Relaxed point defects in Rh17Ge22 (I-42d)

Each is one defect in a periodic cell, named by the atoms that it adds and removes. Nearby atoms may have rearranged, and its site needn't be the most stable one. Unless it was free, the lattice is the bulk crystal's, which may come from another functional.

One interstitial H atom (Ge44HRh34), relaxed in r2SCAN with the lattice free:
79
Lattice="-0.0054 5.6287 0.0004 -5.6334 -5.6233 -0.0046 -14.0535 -14.0556 39.3006" pbc="T T T"
Rh -5.648 -5.622 0.44
Ge -3.684 -1.633 0.468
Ge -1.96 1.634 0.496
Rh -5.63 -2.802 1.36
Rh -2.832 -2.823 2.466
Ge -1.16 -0.915 2.454
Ge -4.596 0.904 2.493
Ge -4.549 -2 3.925
Rh -2.874 -0.023 3.912
Ge -7.014 -3.656 4.184
Rh -5.687 -5.64 4.777
Ge -7.65 -6.678 5.976
Rh -5.638 -2.776 6.047
Ge -3.826 1.044 6.02
H -5.406 -1.022 6.195
Rh -2.783 2.779 7.394
Ge -6.471 -4.286 7.793
Rh -8.483 -5.66 8.149
Ge -4.792 -1.793 8.225
Ge -7.512 -7.38 9.577
Rh -5.613 -0.002 9.602
Ge -3.717 1.673 9.631
Rh -5.594 -2.778 10.751
Ge -6.826 -4.749 11.53
Rh -8.421 -2.799 11.643
Ge -4.414 -0.83 11.609
Ge -10.117 -9.313 13.099
Rh -8.402 -5.607 13.126
Ge -6.721 -1.898 13.108
Rh -5.585 0.017 14.169
Ge -9.281 -6.761 15.124
Ge -7.529 -4.456 15.12
Rh -5.593 -2.797 15.13
Ge -10.347 -10.08 16.624
Rh -8.411 -2.796 16.619
Ge -6.469 -1.139 16.63
Rh -8.408 -5.61 17.575
Ge -9.521 -7.525 18.646
Rh -11.228 -5.607 18.62
Ge -7.299 -3.694 18.648
Rh -11.228 -8.421 20.099
Ge -12.83 -12.089 20.177
Ge -9.627 -4.753 20.183
Rh -8.414 -2.795 20.982
Rh -8.412 -5.61 22.14
Ge -12.164 -9.488 22.16
Ge -10.295 -7.358 22.162
Rh -11.235 -5.609 23.575
Ge -13.203 -12.755 23.789
Ge -9.26 -4.102 23.804
Rh -11.231 -8.423 24.381
Ge -12.239 -10.253 25.684
Rh -14.051 -8.421 25.679
Ge -10.223 -6.595 25.686
Rh -14.049 -11.237 27.023
Ge -15.401 -14.888 27.508
Ge -12.684 -7.582 27.496
Rh -11.235 -5.607 27.824
Ge -15.094 -12.188 29.205
Ge -13.008 -10.282 29.208
Rh -11.235 -8.424 29.225
Rh -14.057 -8.422 30.443
Ge -16.02 -15.288 31.161
Ge -12.089 -7.179 31.158
Rh -14.054 -11.236 31.286
Ge -14.966 -12.956 32.726
Ge -13.146 -9.516 32.727
Rh -16.875 -11.234 32.752
Rh -16.873 -14.049 33.838
Ge -18.049 -17.729 34.73
Ge -15.7 -10.369 34.737
Rh -14.054 -14.052 34.768
Ge -18.012 -14.931 36.242
Ge -15.739 -13.165 36.243
Rh -14.057 -11.239 36.256
Rh -16.872 -16.86 37.25
Ge -18.804 -18 38.262
Rh -16.875 -14.046 38.251
Ge -14.946 -10.106 38.265
